Relaxed structures from a DFT study of these cases:
- an O vacancy with added 2 H near the interface of amorphous Al2O3 on amorphous InGa3Zn2O8
- an O vacancy near the interface of amorphous Al2O3 on amorphous InGa3Zn2O8

They can include metastable forms and reference structures, such as a clean host or a free molecule. Learned potentials proposed many of the starting structures, and made any amorphous part.

A periodic cell (Al52Ga30H2In10O157Zn20, charge +4), relaxed in r2SCAN:
271
Lattice="11 0 0 0 11 0 0 0 25.3497" pbc="T T T"
Ga 8.347 3.903 0.247
O 7.851 9.398 0.22
O 0.303 9.925 0.293
In 2.528 3.909 0.442
Zn 7.369 0.301 0.556
Zn 3.645 0.683 0.677
O 5.595 7.203 0.676
Ga 5.552 5.245 0.929
Ga 9.585 9.128 0.919
Ga 3.467 7.345 0.978
O 8.965 5.474 1.113
O 5.828 3.215 1.186
O 3.699 5.471 1.179
In 0.001 6.209 1.235
O 1.541 7.734 1.197
O 9.014 2.847 1.624
O 3.035 2.295 1.675
Zn 10.945 2.893 1.694
O 3.312 10.13 1.748
O 0.426 1.021 1.758
Zn 1.474 9.671 1.902
O 6.263 0.361 2.177
O 9.005 10.536 2.163
O 0.818 4.481 2.312
O 9.875 7.807 2.314
Ga 6.044 2.109 2.591
Zn 8.312 6.454 2.689
O 6.035 5.508 2.767
O 3.957 7.827 2.766
Ga 10.348 0.364 3.09
O 7.254 8.011 3.072
Zn 8.649 3.779 3.212
Ga 5.636 7.273 3.314
Ga 2.817 1.986 3.438
In 7.3 10.019 3.422
Ga 3.877 9.895 3.459
O 0.394 9.817 3.608
O 4.646 2.558 3.837
Zn 4.729 4.593 3.803
O 7.291 2.503 3.905
O 0.907 6.707 3.898
Ga 10.686 8.075 3.962
Ga 1.262 4.814 4.069
O 2.876 0.347 4.184
Zn 2.762 7.131 4.206
O 10.059 1.77 4.27
O 8.751 5.314 4.267
O 5.437 9.785 4.431
O 1.753 2.934 4.571
O 3.107 5.218 4.666
O 2.922 8.876 5.008
O 8.551 10.67 5.021
Ga 8.348 1.546 5.104
Zn 1.587 10.322 5.13
O 5.224 7.192 5.155
Ga 5.489 2.519 5.51
O 5.907 4.31 5.57
O 10.066 8.009 5.682
Zn 10.792 2.841 5.766
O 0.532 4.67 5.828
Ga 4.567 8.77 5.916
O 6.696 1.268 6.111
In 7.811 5.04 6.119
O 8.818 2.879 6.417
Zn 4.775 5.825 6.373
In 2.455 3.826 6.493
Zn 10.747 6.287 6.557
O 4.083 2.414 6.729
In 9.116 9.556 6.703
O 0.572 10.257 6.752
O 4.482 10.377 6.938
Ga 6.247 10.799 7.101
O 7.106 9.2 7.281
O 0.975 2.401 7.426
O 9.153 5.764 7.476
O 1.287 6.977 7.556
Zn 1.598 0.558 7.748
O 3.647 5.025 7.743
O 6.293 5.952 7.67
O 4.178 7.97 7.732
Ga 0.909 8.693 7.781
O 8.834 0.241 8.34
In 7.996 2.204 8.25
Ga 4.481 1.874 8.43
O 6.151 1.05 8.594
O 10.153 8.894 8.6
Ga 3.838 9.695 8.604
Zn 2.86 6.61 8.724
In 6.132 7.756 8.724
O 3.214 0.661 8.875
Ga 5.386 4.772 8.91
O 2.04 9.459 8.977
O 7.083 3.9 9.069
Ga 0.351 2.664 9.165
Zn 8.694 5.039 9.154
O 9.584 3.026 9.525
Ga 10.011 10.614 9.59
O 0.41 0.812 9.732
O 4.489 3.22 9.678
O 5.344 9.508 9.707
O 1.513 3.939 9.832
O 4.714 6.21 9.965
Ga 9.404 7.863 9.998
O 7.661 7.404 10.061
Zn 6.52 10.863 10.128
Zn 2.153 0.085 10.453
O 9.824 6.126 10.466
O 1.892 6.86 10.625
Ga 3.023 3.386 10.773
O 9.775 9.451 11.051
In 0.592 5.356 11.226
O 7.613 0.872 11.259
O 2.526 1.777 11.53
O 2.929 9.71 11.477
In 9.087 2.573 11.574
Zn 7.894 6.114 11.672
Ga 4.411 6.215 11.789
Ga 2.057 8.188 11.876
O 10.891 3.571 12.091
O 3.552 4.539 12.122
H 4.614 1.445 12.205
O 8.029 4.241 12.203
O 6.101 6.636 12.412
O 10.297 1.074 12.659
Ga 1.122 1.555 12.722
O 4.992 0.83 12.85
Ga 6.853 0.659 12.923
O 3.481 7.452 12.892
O 8.54 7.785 12.949
Ga 9.806 9.149 12.914
O 0.536 8.365 13.09
Zn 3.597 10.461 13.079
O 0.53 5.69 13.39
Ga 6.782 7.977 13.463
O 1.752 0.028 13.568
O 6.842 9.949 13.719
Zn 4.062 3.781 13.837
O 7.909 1.839 13.867
Al 7.729 3.943 13.926
Al 0.054 4.069 13.873
O 1.274 2.774 14.044
O 5.943 3.952 14.121
Ga 9.633 1.183 14.398
Al 0.545 7.118 14.381
O 9.485 10.155 14.548
O 9.447 3.737 14.59
Al 3.724 7.492 14.692
O 7.615 5.629 14.807
O 4.013 5.703 14.884
O 3.432 9.412 14.938
O 5.723 7.49 14.965
Al 5.811 5.497 15.089
Al 1.954 10.567 15.215
O 2.026 6.992 15.311
Al 7.445 10.016 15.407
O 10.22 7.351 15.52
O 3.146 3.535 15.601
Al 2.36 5.252 15.691
Al 1.494 2.579 15.822
O 0.727 4.36 15.81
O 10.515 1.837 15.947
Al 8.595 6.592 15.975
O 8.139 8.489 16.025
O 2.339 1.044 16.05
Al 10.017 9.035 16.142
O 0.694 9.701 16.069
O 5.906 9.799 16.293
O 8.229 0.29 16.387
H 9.192 0.454 16.424
Al 9.752 3.542 16.427
Al 4.217 9.553 16.582
O 5.66 4.577 16.733
O 9.084 5.159 16.947
Al 6.297 8.085 16.874
O 7.98 2.939 17.002
O 4.308 7.814 17.03
Al 4.141 3.804 17.053
O 7.109 6.519 17.204
Al 7.323 4.589 17.404
O 2.843 5.231 17.496
O 3.001 10.277 17.523
O 1.602 2.652 17.749
Al 7.828 1.384 17.796
Al 1.282 9.675 17.802
Al 2.75 1.118 17.934
O 4.272 2.315 17.89
Al 3.067 7.047 18.101
O 10.277 9.188 18.082
O 10.382 3.489 18.203
O 1.565 7.984 18.174
O 6.396 0.629 18.395
Al 1.266 4.345 18.391
O 0.989 0.276 18.546
O 0.28 5.771 18.499
O 6.862 8.592 18.508
O 9.386 0.944 18.585
Al 10.977 1.849 18.589
Al 9.579 5.103 18.923
Al 7.427 6.949 19.023
Al 10.922 7.457 18.957
O 7.653 4.836 19.127
O 9.175 6.938 19.056
Al 5.143 1.62 19.344
Al 9.538 10.328 19.371
Al 6.384 10.046 19.548
O 4.703 9.361 19.608
O 3.407 0.929 19.678
O 3.6 6.762 19.715
O 2.02 4.274 20.05
O 6.085 6.464 20.093
O 0.597 1.95 20.249
O 6.135 2.897 20.189
O 8.047 10.228 20.226
Al 1.109 0.196 20.484
Al 6.291 4.705 20.549
O 9.948 4.776 20.641
Al 4.998 7.853 20.595
O 2.163 9.745 20.557
O 5.689 0.47 20.697
O 0.321 7.51 20.668
Al 3.847 10.47 20.709
Al 3.074 5.524 20.837
O 10.555 10.369 20.765
Al 1.438 3.065 21.26
O 4.492 4.606 21.366
O 6.38 8.735 21.395
Al 6.717 1.739 21.589
Al 0.173 5.857 21.57
Al 1.823 8.193 21.552
O 3.697 8.22 21.849
O 8.404 2.404 21.945
O 1.928 6.278 21.932
Al 7.723 9.682 21.905
O 7.331 4.925 22.031
Al 9.006 4.26 22.092
O 1.118 0.454 22.267
O 2.807 2.486 22.258
O 0.524 4.019 22.389
O 3.962 10.925 22.513
Al 10.725 10.244 22.606
Al 4.25 3.432 22.679
O 9.201 9.111 22.719
O 7.133 0.172 22.791
O 9.883 6.021 22.802
O 5.733 2.499 22.87
O 0.911 8.871 23.036
Al 2.577 0.868 23.064
Al 6.679 5.799 23.431
O 5.103 6.413 23.351
Al 9.344 7.509 23.543
Al 4.286 7.917 23.465
Al 5.461 10.824 23.491
Al 8.798 1.754 23.564
O 10.102 0.577 23.905
O 9.371 3.63 23.921
O 7.666 7.159 24.006
Al 0.14 4.001 24.077
O 5.489 9.145 24.066
O 4.124 3.512 24.441
O 2.968 8.032 24.624
O 2.197 0.578 24.716
Al 5.783 2.623 24.757
O 6.723 4.624 24.811
Al 1.142 8.421 24.784
O 5.258 0.852 24.924
O 7.611 1.994 24.874
O 0.993 5.216 24.99
O 10.351 7.741 24.988
Al 6.654 8.218 25.041
O 0.628 2.642 25.096
Al 0.501 0.781 25.254

A periodic cell (Al52Ga30H2In10O157Zn20, charge +4), relaxed in r2SCAN:
271
Lattice="11 0 0 0 11 0 0 0 25.3497" pbc="T T T"
O 7.854 9.397 0.222
Ga 8.339 3.917 0.28
O 0.297 9.924 0.313
In 2.531 3.898 0.449
Zn 7.428 0.313 0.62
Zn 3.637 0.671 0.69
O 5.584 7.195 0.663
Ga 9.578 9.125 0.932
Ga 5.543 5.242 0.952
Ga 3.463 7.34 0.991
O 8.954 5.489 1.13
O 5.809 3.211 1.204
O 3.689 5.465 1.182
O 1.537 7.731 1.208
In 10.995 6.211 1.256
O 3.016 2.283 1.687
O 8.996 2.856 1.655
Zn 10.929 2.897 1.71
O 0.402 1.024 1.78
O 3.29 10.126 1.767
Zn 1.454 9.659 1.929
O 6.235 0.356 2.185
O 8.968 10.553 2.166
O 0.8 4.481 2.33
O 9.848 7.81 2.321
Ga 5.997 2.101 2.614
Zn 8.291 6.447 2.715
O 6.003 5.504 2.792
O 3.944 7.817 2.776
Ga 10.308 0.379 3.108
O 7.224 8.011 3.082
Zn 8.614 3.751 3.263
Ga 5.614 7.266 3.353
In 7.26 10.017 3.447
Ga 2.772 1.988 3.454
Ga 3.851 9.898 3.481
O 0.345 9.816 3.606
Zn 4.695 4.59 3.835
O 4.6 2.549 3.861
O 7.24 2.483 3.934
O 0.864 6.711 3.899
Ga 10.636 8.077 3.983
Ga 1.224 4.815 4.091
O 2.836 0.348 4.197
Zn 2.723 7.133 4.202
O 9.998 1.774 4.295
O 8.69 5.304 4.298
O 5.402 9.797 4.465
O 1.712 2.935 4.593
O 3.066 5.226 4.689
O 2.898 8.874 5.002
O 8.485 10.673 5.048
Ga 8.285 1.538 5.148
Zn 1.546 10.299 5.117
O 5.193 7.194 5.183
Ga 5.407 2.506 5.553
O 5.828 4.296 5.599
O 9.991 8.018 5.687
Zn 10.706 2.86 5.798
O 0.473 4.673 5.841
Ga 4.53 8.773 5.948
O 6.629 1.284 6.19
In 7.731 5.045 6.152
O 8.751 2.886 6.441
Zn 4.697 5.835 6.398
In 2.379 3.833 6.529
Zn 10.662 6.287 6.57
In 9.023 9.562 6.745
O 0.508 10.28 6.714
O 3.987 2.398 6.76
O 4.398 10.38 6.982
Ga 6.167 10.803 7.171
O 7 9.188 7.292
O 0.876 2.4 7.463
O 9.09 5.741 7.505
O 1.205 6.998 7.532
Zn 1.579 0.586 7.599
O 6.232 5.944 7.67
O 4.114 7.95 7.738
O 3.577 5.024 7.779
Ga 0.749 8.706 7.763
O 8.736 0.258 8.307
In 7.908 2.205 8.272
Ga 4.356 1.844 8.467
O 10.019 8.877 8.542
Ga 3.738 9.659 8.634
O 6.035 1.04 8.672
Zn 2.762 6.635 8.708
In 6.079 7.732 8.758
O 3.043 0.664 8.883
Ga 5.324 4.756 8.916
O 1.935 9.42 8.931
O 7.009 3.891 9.078
Ga 0.261 2.639 9.213
Zn 8.675 4.984 9.188
O 9.5 3.054 9.584
O 4.435 3.192 9.716
O 5.236 9.457 9.734
O 1.466 3.904 9.845
O 0.117 0.872 9.949
Ga 9.392 7.842 9.932
Ga 9.572 10.798 9.88
O 4.733 6.204 9.977
O 7.634 7.431 10.089
Zn 6.352 10.856 10.191
Zn 1.772 10.938 10.3
O 9.821 6.117 10.449
O 1.905 6.859 10.623
Ga 2.961 3.347 10.804
O 7.976 0.549 11.063
O 9.834 9.367 11.053
In 0.588 5.37 11.231
O 2.835 9.763 11.338
O 2.489 1.714 11.541
In 9.169 2.579 11.697
Zn 7.904 6.141 11.67
H 5.271 1.732 11.756
Ga 4.416 6.199 11.782
Ga 2.093 8.215 11.866
O 5.358 0.821 12.082
O 10.988 3.528 12.114
O 3.534 4.527 12.119
O 8.086 4.282 12.203
Zn 3.528 0.114 12.468
O 6.094 6.586 12.472
Ga 7.125 0.515 12.772
Ga 1.069 1.579 12.773
O 10.286 1.098 12.886
O 3.496 7.452 12.856
Ga 9.845 9.072 12.9
O 8.541 7.741 12.955
O 0.591 8.341 13.08
O 0.498 5.677 13.396
O 1.919 0.088 13.541
Ga 6.796 7.958 13.48
O 7.931 1.896 13.632
O 6.838 9.942 13.704
Zn 4.06 3.837 13.84
Al 0.095 4.044 13.896
Al 7.755 3.951 13.916
O 1.384 2.811 14.065
O 5.958 3.961 14.127
Al 0.549 7.112 14.375
O 9.605 10.06 14.48
O 9.478 3.711 14.602
Al 3.709 7.508 14.643
Ga 9.551 1.073 14.677
O 7.655 5.623 14.834
O 4.029 5.719 14.893
O 5.747 7.492 14.991
O 3.424 9.289 15.047
Al 5.846 5.535 15.06
Al 2.076 10.509 15.154
O 2.025 6.971 15.298
Al 7.344 10.056 15.435
O 10.228 7.382 15.51
O 3.187 3.557 15.629
Al 2.352 5.265 15.7
Al 1.549 2.547 15.84
O 0.751 4.368 15.843
O 8.195 0.464 15.988
O 10.677 1.911 16.047
Al 8.633 6.621 15.983
O 8.131 8.549 16.023
O 0.734 9.73 16.024
O 2.436 1.001 16.055
Al 10.022 9.104 16.052
Al 9.863 3.596 16.426
O 5.866 9.787 16.355
Al 4.195 9.443 16.643
O 5.721 4.639 16.725
Al 6.332 8.079 16.907
H 5.21 1.977 17.042
O 8.065 2.973 16.976
Al 4.164 3.978 17.033
O 9.165 5.192 16.967
O 7.191 6.538 17.222
O 4.4 7.751 17.156
Al 7.4 4.61 17.388
Al 7.982 1.308 17.543
O 2.886 5.247 17.522
O 2.998 10.203 17.573
O 4.6 2.363 17.694
O 1.765 2.648 17.767
Al 1.256 9.634 17.751
Al 2.685 0.983 17.919
O 10.332 9.172 18.069
O 10.481 3.496 18.222
Al 3.105 7.042 18.16
O 1.601 7.968 18.176
O 6.533 0.665 18.313
Al 1.279 4.31 18.435
O 1.027 0.255 18.53
O 9.435 0.871 18.488
Al 10.994 1.808 18.502
O 0.334 5.77 18.531
O 6.932 8.593 18.529
Al 9.625 5.117 18.939
Al 7.477 6.941 19.045
Al 10.965 7.458 18.96
O 7.695 4.849 19.127
O 9.224 6.945 19.104
Al 5.331 1.604 19.325
Al 9.556 10.298 19.345
O 3.591 1 19.511
O 4.746 9.367 19.616
Al 6.445 10.013 19.559
O 3.61 6.758 19.778
O 2.039 4.265 20.086
O 6.11 6.467 20.098
O 0.624 1.935 20.194
O 6.181 2.909 20.209
O 8.088 10.232 20.242
Al 1.071 0.193 20.5
Al 6.327 4.715 20.565
Al 5.017 7.855 20.621
O 2.222 9.833 20.575
O 5.773 0.464 20.66
O 9.984 4.784 20.654
O 0.382 7.535 20.672
Al 3.908 10.541 20.659
O 10.56 10.338 20.761
Al 3.086 5.514 20.891
Al 1.418 3.044 21.267
O 4.516 4.591 21.377
O 6.411 8.739 21.392
Al 6.768 1.741 21.617
Al 0.194 5.882 21.578
Al 1.861 8.227 21.569
O 3.707 8.233 21.869
Al 7.744 9.69 21.919
O 8.442 2.409 21.976
O 7.362 4.927 22.047
O 1.937 6.271 21.979
Al 9.047 4.272 22.114
O 2.812 2.468 22.237
O 1.089 0.488 22.273
O 0.5 3.978 22.41
O 3.996 10.969 22.474
Al 10.723 10.248 22.626
Al 4.261 3.404 22.674
O 9.213 9.112 22.738
O 7.136 0.173 22.795
O 9.898 6.03 22.805
O 5.753 2.49 22.878
O 0.933 8.899 23.046
Al 2.577 0.856 23.058
O 5.116 6.418 23.324
Al 6.686 5.792 23.445
Al 4.29 7.913 23.483
Al 5.468 10.832 23.505
Al 8.821 1.778 23.607
Al 9.345 7.507 23.56
O 10.104 0.577 23.933
O 9.374 3.643 23.963
O 7.67 7.156 24.019
Al 0.146 3.992 24.103
O 5.49 9.149 24.07
O 4.118 3.497 24.434
O 2.968 8.028 24.636
O 2.195 0.558 24.71
Al 5.779 2.615 24.774
O 6.715 4.619 24.829
Al 1.145 8.424 24.798
O 5.236 0.857 24.929
O 7.611 1.987 24.899
O 0.992 5.21 25.011
O 10.36 7.74 24.994
O 0.635 2.632 25.118
Al 6.654 8.22 25.05
Al 0.505 0.775 25.276

A periodic cell (Al52Ga30H2In10O157Zn20, charge +2), relaxed in r2SCAN:
271
Lattice="11 0 0 0 11 0 0 0 25.3497" pbc="T T T"
Ga 8.374 3.917 0.221
O 7.88 9.41 0.226
O 0.297 9.933 0.274
In 2.528 3.925 0.429
Zn 7.571 0.367 0.719
Zn 3.635 0.702 0.686
O 5.618 7.203 0.717
Ga 9.599 9.123 0.922
Ga 5.55 5.246 0.963
Ga 3.451 7.355 1.006
O 5.809 3.215 1.21
O 3.693 5.484 1.17
O 8.963 5.473 1.151
O 1.528 7.75 1.206
In 10.994 6.213 1.253
O 8.984 2.827 1.607
O 3.008 2.315 1.671
Zn 10.926 2.903 1.671
O 3.314 10.118 1.715
O 0.381 1.025 1.754
Zn 1.461 9.727 1.887
O 8.985 10.583 2.146
O 6.27 0.373 2.184
O 0.795 4.48 2.319
O 9.859 7.822 2.314
Ga 6.024 2.116 2.626
Zn 8.301 6.428 2.735
O 6.008 5.512 2.806
O 3.944 7.834 2.781
Ga 10.299 0.424 3.132
O 7.255 8.014 3.099
Zn 8.676 3.69 3.256
Ga 5.627 7.285 3.336
Ga 2.806 2.027 3.444
Ga 3.873 9.879 3.433
In 7.286 10.027 3.463
O 0.37 9.861 3.573
O 4.628 2.56 3.869
Zn 4.745 4.597 3.896
O 0.913 6.727 3.874
Ga 10.695 8.105 3.943
O 7.256 2.478 3.959
O 2.884 0.361 4.118
Ga 1.243 4.821 4.076
O 9.99 1.865 4.287
O 8.711 5.258 4.278
Zn 2.764 7.147 4.28
O 5.421 9.801 4.418
O 1.74 2.951 4.586
O 3.082 5.231 4.68
O 2.946 8.913 5.009
O 8.596 10.709 4.974
Zn 1.6 10.345 5.064
Ga 8.286 1.552 5.215
O 5.189 7.223 5.168
Ga 5.433 2.466 5.575
O 5.843 4.272 5.642
O 10.062 8.074 5.638
O 0.494 4.7 5.825
Zn 10.687 2.91 5.853
Ga 4.599 8.849 5.949
In 7.766 5.006 6.144
O 6.633 1.22 6.197
Zn 4.75 5.89 6.425
O 8.74 2.892 6.51
In 2.414 3.884 6.52
Zn 10.735 6.359 6.546
In 9.087 9.603 6.705
O 0.662 10.354 6.694
O 3.981 2.387 6.752
O 4.472 10.442 7.002
O 7.058 9.196 7.218
O 9.132 5.814 7.41
O 1.339 7.052 7.426
Ga 6.247 10.82 7.372
Zn 1.729 0.666 7.547
O 0.93 2.441 7.452
O 6.29 5.983 7.669
O 4.198 8.006 7.741
Ga 0.891 8.762 7.7
O 3.612 5.071 7.757
O 8.879 0.277 8.152
O 10.153 8.877 8.403
Ga 4.416 1.884 8.465
In 7.981 2.199 8.456
Zn 2.817 6.667 8.725
In 6.141 7.82 8.727
Ga 3.832 9.718 8.669
O 6.086 1.114 8.764
O 3.091 0.722 8.922
Ga 5.423 4.815 8.932
O 2.036 9.412 8.95
O 7.115 3.98 9.146
Zn 8.835 5.022 9.096
Ga 0.343 2.657 9.219
O 9.626 3.183 9.54
O 4.489 3.271 9.658
O 5.411 9.644 9.652
O 1.538 3.928 9.842
Ga 9.518 7.923 9.796
Ga 9.549 10.962 9.872
O 0.182 0.924 10.011
O 4.769 6.251 9.967
O 7.748 7.533 9.969
O 10.021 6.217 10.212
Zn 1.804 10.914 10.309
Zn 6.239 0.168 10.606
O 1.982 6.83 10.64
O 8.159 0.979 10.676
Ga 3.038 3.334 10.764
O 9.811 9.433 10.969
In 0.591 5.35 11.209
Zn 7.937 6.255 11.393
O 2.855 9.775 11.393
O 2.527 1.762 11.585
In 9.038 2.631 11.674
Ga 4.433 6.149 11.777
Ga 2.147 8.197 11.878
O 0.056 3.415 12.115
O 3.535 4.51 12.118
O 8.62 4.647 12.094
O 5.465 0.451 12.375
O 6.16 6.333 12.386
Zn 3.565 0.175 12.512
Ga 0.959 1.662 12.678
Ga 9.823 8.935 12.771
O 3.563 7.414 12.857
O 8.662 7.508 12.904
H 6.163 9.944 13.028
O 10.118 1.246 13.059
O 0.606 8.299 13.05
O 7.227 2.86 13.299
O 0.501 5.671 13.345
O 1.759 0.142 13.475
Ga 6.893 7.556 13.527
O 6.851 9.431 13.516
Zn 3.365 3.554 13.749
Al 8.092 4.335 13.722
Ga 6.569 1.172 13.794
Al 0.169 4.057 13.902
O 1.505 2.837 14.048
H 5.728 3.062 14.04
O 9.571 9.894 14.339
Al 0.536 7.086 14.38
O 5.005 2.527 14.467
O 9.546 3.831 14.585
Al 3.72 7.485 14.64
O 7.47 5.707 14.715
Ga 9.858 0.736 14.81
O 4.124 5.688 15.033
O 5.662 7.547 14.999
O 3.337 9.319 14.982
Al 1.999 10.557 15.082
O 2.049 6.922 15.238
Al 7.329 10.15 15.16
Al 5.803 5.812 15.629
O 10.21 7.372 15.552
O 3.099 3.587 15.786
O 0.732 4.362 15.839
Al 1.532 2.577 15.911
Al 2.48 5.289 15.891
O 8.03 8.454 15.91
O 2.415 1.026 16.003
O 10.739 1.905 15.995
Al 8.585 6.621 15.96
O 0.615 9.862 16.007
Al 9.875 9.15 16.08
Al 4.671 2.973 16.224
O 5.866 9.887 16.224
O 8.624 10.998 16.202
Al 9.91 3.573 16.389
O 5.888 4.217 16.502
Al 4.175 9.54 16.532
Al 6.332 8.228 16.804
O 8.164 2.726 16.893
O 8.985 5.11 16.854
O 6.879 6.482 17.056
O 4.363 7.861 17.127
Al 7.435 4.263 17.381
Al 8.132 1.105 17.547
O 3.008 10.247 17.55
O 4.493 1.951 17.585
O 2.685 5.483 17.624
Al 1.241 9.717 17.722
O 1.675 2.656 17.822
Al 2.824 1.063 17.909
O 10.274 9.173 18.076
O 10.372 3.487 18.201
Al 3.068 7.152 18.171
O 1.537 8.044 18.151
O 6.659 0.559 18.314
Al 1.391 4.43 18.407
O 6.924 8.579 18.443
O 0.235 5.754 18.531
O 1.056 0.283 18.572
O 9.504 0.876 18.624
Al 0.049 1.868 18.586
Al 9.589 5.076 18.937
Al 7.369 6.879 18.906
O 9.121 6.9 18.916
Al 10.904 7.468 18.891
O 7.624 4.81 19.042
Al 5.304 1.562 19.183
Al 6.502 10.068 19.439
Al 9.591 10.271 19.395
O 3.574 0.973 19.618
O 4.845 9.389 19.686
O 3.584 6.874 19.805
O 6.076 6.473 20.045
O 6.099 2.945 20.089
O 2.023 4.316 20.102
O 8.098 10.061 20.246
O 0.628 1.949 20.275
Al 1.119 0.195 20.5
Al 6.249 4.736 20.528
O 5.87 0.503 20.621
O 0.321 7.532 20.615
O 2.239 9.796 20.576
O 9.894 4.778 20.661
Al 5.036 7.872 20.673
Al 3.914 10.522 20.686
O 10.593 10.342 20.793
Al 3.071 5.572 20.86
Al 1.436 3.09 21.28
O 4.493 4.64 21.377
Al 6.697 1.867 21.482
Al 0.155 5.89 21.541
Al 1.851 8.209 21.539
O 6.397 8.599 21.611
O 1.908 6.316 21.944
O 3.709 8.254 21.905
Al 7.738 9.599 21.929
O 8.374 2.389 21.967
O 7.298 4.927 22.017
Al 8.989 4.267 22.146
O 1.144 0.44 22.29
O 2.809 2.495 22.263
O 0.512 4.044 22.394
O 4.048 10.987 22.479
Al 10.754 10.218 22.621
Al 4.25 3.443 22.673
O 9.228 9.093 22.743
O 5.741 2.511 22.834
O 9.878 6.087 22.755
O 7.227 0.134 22.86
O 0.936 8.861 23.037
Al 2.613 0.868 23.064
Al 6.674 5.801 23.448
O 5.097 6.417 23.394
Al 8.561 1.404 23.464
Al 4.308 7.938 23.505
Al 5.497 10.839 23.539
Al 9.341 7.508 23.571
O 10.063 0.522 23.876
O 9.343 3.814 23.939
Al 0.107 4.017 24.078
O 7.671 7.144 24.056
O 5.482 9.174 24.15
O 4.13 3.531 24.43
O 2.975 8.036 24.649
O 2.188 0.592 24.712
Al 5.787 2.643 24.77
O 6.705 4.603 24.821
Al 1.151 8.411 24.788
O 5.202 0.91 24.901
O 7.61 1.96 24.865
O 0.991 5.213 25.002
O 10.366 7.731 24.998
O 0.585 2.638 25.077
Al 6.67 8.228 25.086
Al 0.476 0.791 25.233
